Relaxed point defects in Sr4Tl2O7 (Cmcm)

Each is one defect in a periodic cell, named by the atoms that it adds and removes. Nearby atoms may have rearranged, and its site needn't be the most stable one. Unless it was free, the lattice is the bulk crystal's, which may come from another functional.

O in place of one Tl atom (O71Sr40Tl19, charge +1, atomic moments summing to 1.7 μB), loosely relaxed in r2SCAN:
130
Lattice="-8.579 -5.845 0 8.579 -5.845 0 0 0 20.9184" pbc="T T T"
Sr -5.189 -5.717 -0.002
Sr 5.056 -5.731 0.001
Sr -1.778 -5.738 0.073
O 3.339 -4.071 0.488
O -0.057 -4.009 0.511
O -1.838 -9.91 0.585
O -3.5 -4.027 0.579
O 1.642 -9.879 0.67
Sr 1.666 -2.687 1.615
Sr -1.777 -2.644 1.602
Sr 3.419 -8.565 1.743
Sr -0.201 -8.523 1.721
Sr -3.622 -8.609 1.793
O -2.013 -6.892 2.253
O -5.211 -6.697 2.324
O 5.044 -6.691 2.435
O -0.038 -0.943 2.35
O 1.571 -6.855 2.667
O 0.517 -6.185 3.352
Tl -6.758 -5.57 3.415
Tl -3.253 -5.498 3.425
Tl 7.055 -5.61 3.5
Tl 3.704 -5.423 3.621
O 2.389 -3.77 3.646
O 0.192 -9.888 3.748
O -1.976 -3.754 3.676
O -5.134 -4.02 3.8
O 5.579 -4.015 3.782
O 0.271 -6.703 4.554
Sr 0.051 -3.055 4.992
O -6.949 -6.85 5.223
Sr 1.845 -8.639 5.334
Sr -1.643 -8.494 5.324
O 7.002 -6.875 5.285
O -3.321 -6.694 5.307
O 3.456 -6.743 5.345
Sr -3.382 -2.672 5.344
Sr 3.492 -2.534 5.455
O 0.031 -9.912 6.74
O -1.606 -4.151 6.702
O 1.696 -4.152 6.694
O 5.259 -4.111 6.727
O -5.196 -4.157 6.787
Tl -6.886 -5.661 7.08
Tl 6.901 -5.626 7.101
Tl -3.406 -5.564 7.244
Tl 3.454 -5.558 7.265
Tl 0.026 -5.479 7.517
O -5.137 -6.997 7.977
O -1.638 -6.977 7.983
O 1.675 -6.971 7.999
O 5.161 -6.956 8.02
O 0.014 -0.98 8.123
Sr -3.374 -8.678 8.822
Sr 3.413 -8.671 8.845
Sr -1.702 -2.779 8.767
Sr 1.724 -2.787 8.78
Sr 0.021 -8.72 8.886
O -3.406 -4.439 9.491
O 3.438 -4.438 9.488
O 0.011 -4.414 9.59
O -1.704 -10.139 9.851
O 1.738 -10.125 9.887
Sr -5.156 -5.955 10.449
Sr -1.735 -5.953 10.52
Sr 1.751 -5.954 10.508
Sr 5.189 -5.953 10.453
Sr 0.015 -0.091 10.532
O -1.71 -1.819 11.035
O 1.734 -1.816 11.039
O -3.436 -7.619 11.076
O 3.457 -7.595 11.122
O 0.01 -7.545 11.184
Sr -1.716 -9.024 12.121
Sr 1.731 -9.018 12.143
Sr -3.419 -3.153 12.127
Sr 0.007 -3.164 12.107
Sr 3.446 -3.161 12.113
O -1.721 -4.904 12.84
O 1.724 -4.917 12.813
O 0.004 -10.752 12.935
O -5.116 -4.924 12.87
O 5.144 -4.946 12.856
Tl 0.001 -6.179 13.779
Tl 3.439 -6.174 13.826
Tl -6.859 -6.131 13.902
Tl -3.435 -6.132 13.901
Tl 6.861 -6.14 13.934
O -5.181 -7.667 14.138
O -0.016 -1.826 14.14
O -1.748 -7.652 14.177
O 1.731 -7.652 14.211
O 5.165 -7.692 14.185
O -0.008 -4.901 15.59
O 3.4 -4.878 15.614
Sr -3.455 -8.971 15.745
O -6.895 -4.946 15.736
O 6.805 -4.927 15.749
Sr 1.686 -3.115 15.694
Sr 3.407 -9.052 15.799
Sr -0.028 -9.038 15.762
O -3.447 -4.968 15.761
Sr -1.75 -3.176 15.751
O -5.205 -7.572 17.124
O -0.071 -1.706 17.141
O -1.668 -7.583 17.17
O 5.037 -7.555 17.191
O 1.679 -7.55 17.226
Tl -0.062 -6.037 17.482
Tl 3.378 -6.032 17.487
Tl -6.91 -6.092 17.684
Tl -3.485 -6.118 17.718
Tl 6.809 -6.097 17.684
O 1.658 -4.779 18.449
O -1.74 -4.724 18.431
O -0.053 -10.555 18.485
O -5.231 -4.679 18.462
O 5.07 -4.745 18.458
Sr -0.057 -3.001 19.222
Sr 3.364 -3.001 19.213
Sr -1.776 -8.836 19.266
Sr 1.64 -8.839 19.304
Sr -3.496 -3.018 19.257
O -3.497 -7.183 19.859
O -1.778 -1.416 20.038
O 1.661 -1.415 20.043
O -0.069 -7.417 20.366
O 3.356 -7.419 20.389
Sr -0.057 -11.559 20.909
Sr 1.616 -5.709 20.879

O in place of one Tl atom (O71Sr40Tl19, charge -1), loosely relaxed in r2SCAN:
130
Lattice="-8.579 -5.845 0 8.579 -5.845 0 0 0 20.9184" pbc="T T T"
Sr -0.083 -11.46 0.045
Sr -5.213 -5.647 0.005
Sr -1.815 -5.648 0.025
Sr 1.607 -5.642 0.018
O 3.325 -3.971 0.455
O -3.545 -3.94 0.545
O -0.091 -3.939 0.504
O -1.846 -9.83 0.655
O 1.619 -9.809 0.661
Sr -1.817 -2.603 1.592
Sr 1.639 -2.621 1.576
Sr 3.368 -8.515 1.719
Sr -0.204 -8.372 1.763
Sr -3.665 -8.649 1.892
O -2.162 -6.828 2.124
O -5.286 -6.668 2.287
O -0.091 -0.933 2.341
O 5.012 -6.636 2.39
O 1.696 -6.944 2.818
O 0.448 -6.328 3.432
Tl -6.815 -5.545 3.388
Tl -3.291 -5.479 3.378
Tl 6.972 -5.585 3.471
O 2.379 -3.724 3.609
O 0.129 -9.894 3.725
Tl 3.563 -5.485 3.652
O -1.993 -3.746 3.658
O -5.135 -4.007 3.762
O 5.494 -4.022 3.894
O 0.228 -6.821 4.746
Sr 0.085 -3.151 4.91
O -6.917 -6.876 5.192
O -1.559 -1.066 5.245
Sr 1.851 -8.616 5.279
O -3.331 -6.704 5.27
Sr -1.607 -8.49 5.352
O 3.54 -6.775 5.391
Sr -3.358 -2.722 5.356
Sr 3.523 -2.579 5.445
O 0.067 -9.967 6.737
O -1.556 -4.2 6.69
O 1.759 -4.189 6.686
O -5.161 -4.2 6.772
O 5.289 -4.164 6.796
Tl -6.857 -5.704 7.049
Tl 6.937 -5.688 7.061
Tl -3.375 -5.615 7.219
Tl 3.508 -5.6 7.291
Tl 0.079 -5.558 7.43
O -5.109 -7.053 7.97
O -1.607 -7.04 7.952
O 1.714 -7.005 8.029
O 5.202 -7.012 8.045
O 0.044 -1.028 8.117
Sr 3.439 -8.729 8.833
Sr -1.666 -2.848 8.759
Sr 1.746 -2.849 8.77
Sr 0.049 -8.775 8.883
Sr -3.345 -8.721 8.854
O -3.378 -4.503 9.471
O 3.467 -4.467 9.544
O 0.046 -4.476 9.567
O -1.679 -10.178 9.881
O 1.765 -10.185 9.869
Sr -5.134 -6.004 10.446
Sr -1.693 -6.006 10.5
Sr 1.775 -6.011 10.521
Sr 5.216 -6.007 10.475
Sr 0.037 -0.139 10.528
O -1.684 -1.879 11.027
O 1.755 -1.867 11.03
O 3.486 -7.667 11.087
O -3.41 -7.65 11.096
O 0.034 -7.614 11.144
Sr -1.687 -9.058 12.143
Sr 1.753 -9.057 12.141
Sr -3.399 -3.189 12.148
Sr 0.03 -3.201 12.116
Sr 3.465 -3.207 12.116
O -5.098 -4.974 12.832
O -1.694 -4.953 12.809
O 1.742 -4.947 12.83
O 0.025 -10.804 12.901
O 5.155 -4.98 12.863
Tl -6.836 -6.158 13.918
Tl -3.416 -6.172 13.889
Tl 0.022 -6.18 13.856
Tl 3.46 -6.168 13.93
Tl 6.887 -6.164 13.954
O -5.162 -7.706 14.139
O 0.002 -1.856 14.144
O -1.722 -7.676 14.189
O 1.747 -7.677 14.198
O 5.177 -7.71 14.186
O -0.027 -4.916 15.638
O -3.469 -4.959 15.712
O -6.906 -4.924 15.702
O 3.392 -4.917 15.716
O 6.817 -4.92 15.731
Sr 1.677 -3.144 15.742
Sr -3.467 -8.996 15.827
Sr -0.037 -9.008 15.825
Sr -1.755 -3.177 15.817
Sr 3.39 -9.027 15.851
O -5.258 -7.539 17.096
O -0.065 -1.668 17.129
O -1.704 -7.561 17.184
O 1.64 -7.53 17.208
O 5.064 -7.517 17.164
Tl -0.08 -6.032 17.602
Tl -3.507 -6.068 17.686
Tl 3.356 -6.06 17.686
Tl 6.795 -6.053 17.714
Tl -6.934 -6.046 17.692
O -5.259 -4.594 18.403
O -1.756 -4.606 18.362
O 5.072 -4.636 18.436
O -0.083 -10.482 18.463
O 1.626 -4.696 18.461
Sr -3.525 -2.943 19.245
Sr -0.074 -2.918 19.228
Sr 3.344 -2.929 19.199
Sr -1.79 -8.767 19.328
Sr 1.613 -8.77 19.331
O -3.525 -7.049 19.735
O -1.797 -1.313 19.984
O 1.64 -1.317 20.013
O 3.336 -7.198 20.083
O -0.088 -7.258 20.252
Sr 5.048 -5.648 20.913

O in place of one Tl atom (O71Sr40Tl19, charge -3), loosely relaxed in r2SCAN:
130
Lattice="-8.579 -5.845 0 8.579 -5.845 0 0 0 20.9184" pbc="T T T"
Sr -1.724 -5.704 0.092
Sr 1.728 -5.705 0.093
O 0.007 -3.765 0.257
O -3.402 -3.974 0.533
O 3.405 -3.979 0.536
O -1.712 -9.838 0.598
O 1.72 -9.833 0.597
O 0 -4.46 1.541
Sr 0.002 -8.417 1.725
Sr -1.745 -2.637 1.74
Sr 1.749 -2.641 1.744
Sr -3.453 -8.563 1.755
Sr 3.459 -8.572 1.771
O -5.185 -6.725 2.281
O 5.186 -6.725 2.278
O 0.002 -0.84 2.27
O -1.827 -6.848 2.4
O 1.832 -6.848 2.395
Tl -3.515 -5.633 3.426
Tl 3.517 -5.63 3.424
Tl -6.92 -5.542 3.439
Tl 6.919 -5.539 3.435
O 0.001 -9.822 3.737
O -2.181 -3.97 3.651
O 2.179 -3.972 3.656
Sr -0.001 -5.305 3.794
O -5.292 -4.082 3.76
O 5.292 -4.076 3.753
O -6.827 -6.725 5.235
O 6.828 -6.723 5.231
O -3.502 -6.889 5.258
O 3.504 -6.89 5.254
Sr -1.745 -8.597 5.356
Sr 1.746 -8.6 5.362
Sr 3.246 -2.751 5.412
Sr -3.244 -2.75 5.412
O 0.003 -6.919 5.523
O 0.001 -9.993 6.818
O -1.821 -4.32 6.856
O 1.825 -4.321 6.858
O -5.186 -4.187 6.853
O 5.189 -4.185 6.852
Tl -6.905 -5.676 7.122
Tl 6.908 -5.675 7.118
Tl -3.476 -5.743 7.156
Tl 3.477 -5.744 7.153
Tl 0.001 -5.665 7.299
O -5.16 -6.992 8.084
O 5.16 -6.993 8.081
O -1.763 -7.012 8.192
O 1.762 -7.013 8.191
O -0.001 -1.008 8.198
Sr -1.707 -2.853 8.83
Sr 1.707 -2.854 8.831
Sr -3.435 -8.72 8.917
Sr -0.001 -8.698 8.902
Sr 3.434 -8.72 8.917
O 0 -4.353 9.738
O -1.718 -10.116 9.932
O 1.716 -10.117 9.93
O -3.422 -4.287 9.894
O 3.422 -4.286 9.896
Sr -5.159 -5.943 10.5
Sr -1.733 -5.948 10.515
Sr 1.734 -5.948 10.515
Sr 5.158 -5.943 10.5
Sr 0 -0.076 10.557
O -1.711 -1.764 11.12
O 1.712 -1.763 11.12
O -3.441 -7.556 11.231
O 3.442 -7.558 11.226
O 0.001 -7.544 11.246
Sr -3.423 -3.177 12.141
Sr 0.001 -3.188 12.092
Sr 3.423 -3.177 12.143
Sr -1.719 -9.009 12.179
Sr 1.72 -9.009 12.177
O -5.15 -4.931 12.91
O -1.707 -4.902 12.922
O 1.71 -4.903 12.924
O 5.15 -4.931 12.911
O 0.001 -10.746 12.955
Tl -6.867 -6.155 13.912
Tl -3.441 -6.168 13.876
Tl -0.001 -6.163 13.88
Tl 3.439 -6.167 13.88
Tl 6.865 -6.154 13.91
O -0.002 -1.843 14.134
O -5.172 -7.681 14.209
O -1.73 -7.664 14.242
O 1.727 -7.664 14.24
O 5.168 -7.681 14.205
O -6.856 -4.913 15.723
O -3.439 -4.936 15.71
O -0.001 -4.927 15.711
O 3.439 -4.94 15.716
O 6.858 -4.913 15.721
Sr -1.722 -3.176 15.715
Sr 1.725 -3.179 15.72
Sr -3.436 -9.001 15.814
Sr 0.002 -9.001 15.814
Sr 3.44 -8.999 15.811
O 0.003 -1.662 17.035
O 5.146 -7.539 17.149
O -5.136 -7.537 17.154
O -1.7 -7.541 17.198
O 1.699 -7.544 17.195
Tl -3.423 -6.061 17.672
Tl 0.003 -6.053 17.673
Tl 3.428 -6.065 17.681
Tl -6.847 -6.047 17.665
Tl 6.853 -6.047 17.664
O 0.004 -10.467 18.419
O -1.707 -4.66 18.433
O 1.71 -4.655 18.428
O -5.133 -4.626 18.429
O 5.143 -4.624 18.427
Sr 0.003 -2.879 19.046
Sr 3.428 -2.951 19.244
Sr -3.421 -2.949 19.241
Sr -1.71 -8.785 19.292
Sr 1.716 -8.785 19.289
O -1.703 -1.28 19.873
O 1.71 -1.279 19.868
O -3.427 -7.172 19.998
O 3.432 -7.156 19.965
O 0.003 -7.196 20.093
Sr 0.005 -11.489 20.903
Sr -5.144 -5.664 20.898
Sr 5.15 -5.663 20.898

Sr in place of one O atom (O69Sr41Tl20, charge +2), loosely relaxed in r2SCAN:
130
Lattice="-8.579 -5.845 0 8.579 -5.845 0 0 0 20.9184" pbc="T T T"
O -3.438 -4.196 0.577
O -0.036 -4.247 0.648
O -1.714 -10.134 0.753
O 1.71 -10.138 0.792
O 3.408 -4.329 0.809
Sr -1.798 -2.681 1.542
Sr -3.426 -8.591 1.609
Sr -0.014 -8.582 1.637
Sr 3.43 -8.607 1.63
Sr 1.742 -2.728 1.634
O -1.785 -6.809 2.283
O -5.133 -6.9 2.433
O 5.167 -6.859 2.364
O -0.009 -1.062 2.397
O 1.626 -6.801 2.602
Tl -0.168 -5.249 2.635
Tl 3.538 -5.484 3.128
Tl -6.858 -5.595 3.187
Tl 6.9 -5.551 3.236
Tl -3.413 -5.584 3.393
O 0.036 -9.868 3.719
O -5.072 -4.095 3.69
O -1.751 -3.968 3.672
O 1.661 -3.998 3.749
O 5.17 -4.024 3.704
Sr 1.894 -9.04 5.227
Sr -1.778 -8.814 5.228
O -3.22 -6.821 5.228
O 3.349 -6.746 5.226
O -6.821 -6.585 5.227
O 6.844 -6.59 5.227
Sr 1.244 -5.835 5.229
Sr 3.441 -2.554 5.229
Sr -3.401 -2.545 5.227
Sr -0.017 -2.471 5.23
O 0.036 -9.869 6.736
O 1.668 -3.996 6.705
O -5.072 -4.096 6.764
O -1.753 -3.967 6.782
O 5.172 -4.025 6.751
Tl -3.414 -5.584 7.064
Tl 6.9 -5.551 7.22
Tl -6.858 -5.595 7.267
Tl 3.539 -5.483 7.327
O 1.628 -6.803 7.85
Tl -0.17 -5.249 7.821
O -5.135 -6.901 8.022
O 5.167 -6.859 8.092
O -0.009 -1.063 8.057
O -1.789 -6.811 8.175
Sr -3.428 -8.592 8.846
Sr -0.014 -8.583 8.816
Sr 3.43 -8.608 8.824
Sr 1.742 -2.729 8.821
Sr -1.798 -2.681 8.912
O 3.408 -4.329 9.648
O -1.714 -10.134 9.701
O 1.71 -10.138 9.664
O -0.037 -4.246 9.808
O -3.438 -4.197 9.877
Sr -5.143 -5.872 10.459
Sr 5.144 -5.864 10.528
Sr 0.004 -0.024 10.494
Sr -1.8 -5.889 10.637
Sr 1.724 -5.901 10.55
O -3.461 -7.564 11.147
O -0.012 -7.53 11.106
O 3.411 -7.529 11.108
O 1.712 -1.706 11.095
O -1.72 -1.636 11.222
Sr -1.719 -8.983 12.103
Sr 1.706 -8.977 12.085
Sr -3.465 -3.108 12.138
Sr -0.009 -3.103 12.136
Sr 3.413 -3.107 12.125
O -0.006 -10.7 12.883
O -5.17 -4.88 12.877
O 1.704 -4.872 12.876
O 5.126 -4.846 12.896
O -1.726 -4.84 12.951
Tl 6.853 -6.15 13.805
Tl -6.876 -6.127 13.827
Tl -3.458 -6.143 13.844
Tl 3.419 -6.129 13.84
Tl -0.012 -6.142 13.851
O -5.162 -7.644 14.183
O -1.731 -7.645 14.168
O 1.697 -7.648 14.161
O 5.116 -7.621 14.197
O 0.007 -1.786 14.187
Sr -3.438 -9.051 15.687
Sr -0.019 -9.049 15.687
Sr 3.41 -9.009 15.687
O 6.852 -4.969 15.687
O -6.869 -4.936 15.687
O -3.462 -4.932 15.687
O 0.001 -4.932 15.687
O 3.401 -4.932 15.687
Sr -1.729 -3.186 15.687
Sr 1.706 -3.157 15.687
O -5.162 -7.644 17.191
O -1.73 -7.644 17.206
O 1.697 -7.648 17.212
O 5.116 -7.621 17.176
O 0.007 -1.786 17.187
Tl -6.875 -6.127 17.546
Tl -3.458 -6.143 17.529
Tl -0.012 -6.141 17.523
Tl 3.419 -6.129 17.535
Tl 6.853 -6.15 17.57
O -1.726 -4.84 18.423
O -0.005 -10.699 18.491
O -5.17 -4.88 18.497
O 1.704 -4.871 18.498
O 5.126 -4.846 18.479
Sr -3.465 -3.108 19.236
Sr -0.008 -3.103 19.239
Sr 3.413 -3.107 19.25
Sr -1.719 -8.983 19.271
Sr 1.706 -8.976 19.289
O -1.72 -1.636 20.15
O -3.461 -7.564 20.228
O -0.012 -7.53 20.267
O 3.411 -7.528 20.264
O 1.712 -1.706 20.279
Sr -1.799 -5.889 20.738
Sr 1.724 -5.902 20.824
Sr 5.144 -5.864 20.847
Sr -5.143 -5.872 20.914
Sr 0.004 -0.024 20.88

Sr in place of one O atom (O69Sr41Tl20, charge +4), loosely relaxed in r2SCAN:
130
Lattice="-8.579 -5.845 0 8.579 -5.845 0 0 0 20.9184" pbc="T T T"
Sr -1.69 -6.076 0.013
Sr 1.691 -6.076 0.013
O -1.757 -10.447 0.782
O 1.758 -10.446 0.779
O 0 -4.428 0.759
O -3.527 -4.629 1.278
O 3.526 -4.627 1.272
Sr -1.712 -2.906 1.601
Sr 1.712 -2.906 1.602
Sr -3.287 -8.745 1.738
Sr 3.287 -8.744 1.738
Sr 0 -8.818 1.847
O -1.609 -6.899 2.438
O 1.609 -6.899 2.438
O -5.043 -7.2 2.474
O 5.043 -7.197 2.472
O 0 -1.035 2.492
Tl -6.535 -5.769 2.911
Tl 6.539 -5.77 2.911
Tl -3.22 -5.577 3.234
Tl 3.222 -5.577 3.23
Tl 0 -5.482 3.269
O -1.774 -9.625 3.603
O 1.773 -9.625 3.601
O -1.687 -3.953 3.773
O 1.691 -3.956 3.773
Sr 0.001 -10.836 4.833
O -3.59 -6.407 5.156
O 3.595 -6.41 5.153
Sr 0.001 -2.652 5.187
Sr -3.315 -2.433 5.239
Sr 3.318 -2.431 5.239
O -6.905 -6.578 5.276
O 6.908 -6.579 5.278
O 0.002 -6.42 5.286
Sr -1.796 -7.996 5.499
Sr 1.798 -7.996 5.499
O 0.004 -9.544 6.714
O -5.121 -3.828 6.654
O 5.124 -3.828 6.655
O -1.729 -3.859 6.752
O 1.734 -3.858 6.751
Tl -3.423 -5.289 7.186
Tl 0.001 -5.308 7.234
Tl 3.426 -5.291 7.18
Tl -6.757 -5.326 7.333
Tl 6.759 -5.326 7.333
O -5.089 -6.681 8.037
O -1.745 -6.725 7.959
O 1.745 -6.724 7.958
O 5.088 -6.68 8.037
O 0.001 -0.743 8.041
Sr -3.457 -8.439 8.811
Sr 0 -8.425 8.832
Sr 3.457 -8.439 8.81
Sr -1.708 -2.564 8.802
Sr 1.71 -2.566 8.803
O -1.735 -10.028 9.578
O 1.735 -10.027 9.58
O 0 -4.158 9.605
O -3.418 -4.132 9.656
O 3.419 -4.129 9.663
Sr -1.718 -5.746 10.429
Sr 1.72 -5.746 10.429
Sr 0 -11.583 10.483
Sr -5.125 -5.744 10.488
Sr 5.126 -5.744 10.487
O -3.42 -7.405 11.122
O 0.001 -7.402 11.127
O 3.423 -7.407 11.119
O -1.713 -1.546 11.113
O 1.714 -1.545 11.114
Sr -3.422 -3.026 12.046
Sr 0.001 -3.033 12.034
Sr 3.424 -3.026 12.047
Sr -1.717 -8.861 12.071
Sr 1.72 -8.861 12.071
O 0.001 -10.601 12.875
O -5.145 -4.751 12.88
O -1.709 -4.772 12.865
O 1.712 -4.772 12.865
O 5.148 -4.751 12.88
Tl -6.864 -6.095 13.748
Tl -3.429 -6.097 13.741
Tl 3.429 -6.096 13.742
Tl 6.864 -6.095 13.748
Tl 0 -6.101 13.754
O -5.148 -7.58 14.12
O 5.146 -7.581 14.118
O -0.001 -1.75 14.113
O -1.716 -7.59 14.151
O 1.715 -7.59 14.151
Sr -3.426 -9.045 15.567
Sr 0.001 -9.044 15.618
Sr 3.427 -9.046 15.566
Sr -1.706 -3.18 15.555
Sr 1.707 -3.18 15.556
O -6.864 -4.963 15.661
O -0.001 -4.96 15.682
O 6.862 -4.962 15.66
O -3.418 -4.942 15.652
O 3.416 -4.941 15.652
O -5.131 -7.698 17.134
O 5.129 -7.698 17.132
O -1.71 -7.726 17.22
O 1.709 -7.726 17.22
O -0.001 -1.876 17.17
Tl -3.405 -6.19 17.438
Tl 3.405 -6.189 17.438
Tl -6.863 -6.196 17.468
Tl 0 -6.195 17.487
Tl 6.864 -6.196 17.468
O 0.002 -10.844 18.498
O -5.126 -5.004 18.513
O 5.129 -5.004 18.512
O -1.736 -5.016 18.571
O 1.738 -5.015 18.571
Sr -3.455 -3.193 19.116
Sr 3.457 -3.194 19.119
Sr 0.001 -3.255 19.233
Sr -1.696 -9.104 19.293
Sr 1.699 -9.104 19.293
O -1.764 -1.896 20.273
O 1.765 -1.895 20.273
O -3.421 -7.815 20.396
O 3.423 -7.814 20.396
O 0.001 -7.782 20.468
Sr -5.085 -6.082 20.797
Sr 5.086 -6.081 20.796
Sr 0.001 -0.22 20.821

Sr in place of one O atom (O69Sr41Tl20, charge +3, atomic moments summing to 0.7 μB), relaxed in r2SCAN:
130
Lattice="-8.579 -5.845 0 8.579 -5.845 0 0 0 20.9184" pbc="T T T"
Sr -5.142 -5.875 -0.001
O -3.44 -4.209 0.611
O -0.03 -4.249 0.666
O -1.716 -10.162 0.809
O 1.708 -10.164 0.839
O 3.405 -4.361 0.883
Sr -3.419 -8.588 1.627
Sr 3.424 -8.613 1.643
Sr -1.803 -2.684 1.556
Sr 1.745 -2.717 1.638
Sr -0.016 -8.59 1.652
O -1.759 -6.8 2.315
O 5.147 -6.873 2.396
O -0.014 -1.069 2.413
O -5.126 -6.901 2.451
O 1.582 -6.79 2.629
Tl -0.152 -5.246 2.635
Tl 3.524 -5.475 3.131
Tl -6.859 -5.584 3.167
Tl 6.896 -5.543 3.222
Tl -3.405 -5.578 3.393
O 0.037 -9.871 3.727
O -5.044 -4.09 3.702
O -1.704 -3.997 3.681
O 5.156 -4.029 3.715
O 1.635 -4.016 3.751
Sr 1.896 -9.057 5.228
Sr -1.785 -8.83 5.228
O -3.203 -6.818 5.228
O 3.318 -6.72 5.227
O 6.843 -6.57 5.228
O -6.81 -6.549 5.227
Sr 1.206 -5.851 5.228
Sr -3.406 -2.508 5.227
Sr 3.436 -2.538 5.228
Sr -0.005 -2.447 5.227
O 0.037 -9.871 6.728
O 1.638 -4.016 6.704
O 5.156 -4.029 6.741
O -5.045 -4.09 6.754
O -1.704 -3.997 6.773
Tl -3.406 -5.578 7.063
Tl 6.896 -5.543 7.233
Tl -6.859 -5.584 7.288
Tl 3.524 -5.474 7.325
O 1.582 -6.791 7.824
Tl -0.152 -5.247 7.82
O -5.126 -6.901 8.005
O -0.014 -1.068 8.043
O 5.146 -6.873 8.059
O -1.76 -6.8 8.141
Sr -3.42 -8.588 8.829
Sr -0.016 -8.589 8.804
Sr 3.424 -8.613 8.813
Sr 1.745 -2.717 8.817
Sr -1.803 -2.684 8.898
O -1.716 -10.161 9.647
O 1.708 -10.163 9.617
O 3.405 -4.361 9.573
O -3.441 -4.209 9.843
O -0.03 -4.249 9.789
Sr -5.142 -5.875 10.457
Sr 5.141 -5.866 10.519
Sr 0.002 -0.033 10.491
Sr -1.797 -5.885 10.631
Sr 1.723 -5.891 10.572
O -3.456 -7.578 11.114
O -0.008 -7.54 11.081
O 3.403 -7.538 11.083
O 1.714 -1.714 11.083
O -1.724 -1.649 11.187
Sr -1.717 -8.981 12.1
Sr 1.706 -8.976 12.093
Sr -3.465 -3.108 12.119
Sr -0.011 -3.095 12.134
Sr 3.415 -3.103 12.12
O -0.007 -10.704 12.873
O -5.169 -4.884 12.868
O 1.706 -4.862 12.879
O -1.726 -4.841 12.94
O 5.128 -4.847 12.881
Tl -6.874 -6.123 13.834
Tl 3.422 -6.123 13.841
Tl 6.852 -6.142 13.81
Tl -3.457 -6.134 13.852
Tl -0.012 -6.134 13.853
O -5.157 -7.641 14.177
O -1.73 -7.64 14.161
O 1.697 -7.639 14.158
O 5.119 -7.618 14.186
O 0.005 -1.781 14.182
Sr -3.434 -9.04 15.687
Sr -0.016 -9.042 15.687
Sr 3.411 -9.002 15.687
O 6.853 -4.961 15.687
O -6.867 -4.929 15.687
O -3.459 -4.921 15.687
O -0.002 -4.923 15.687
O 3.406 -4.925 15.687
Sr -1.73 -3.174 15.687
Sr 1.708 -3.152 15.687
O -5.156 -7.641 17.196
O -1.73 -7.64 17.212
O 1.697 -7.639 17.215
O 5.119 -7.618 17.187
O 0.006 -1.781 17.191
Tl -6.873 -6.123 17.539
Tl -3.456 -6.135 17.521
Tl -0.012 -6.134 17.521
Tl 3.422 -6.123 17.533
Tl 6.852 -6.142 17.565
O -1.726 -4.841 18.433
O -0.006 -10.704 18.501
O -5.169 -4.884 18.506
O 1.706 -4.863 18.496
O 5.128 -4.847 18.494
Sr -0.011 -3.096 19.239
Sr -1.716 -8.981 19.273
Sr 1.706 -8.976 19.28
Sr -3.465 -3.109 19.254
Sr 3.415 -3.103 19.254
O -1.724 -1.649 20.186
O -3.455 -7.578 20.26
O -0.008 -7.54 20.293
O 3.403 -7.538 20.29
O 1.714 -1.714 20.291
Sr -1.797 -5.886 20.743
Sr 1.723 -5.891 20.802
Sr 5.141 -5.866 20.855
Sr 0.002 -0.034 20.883
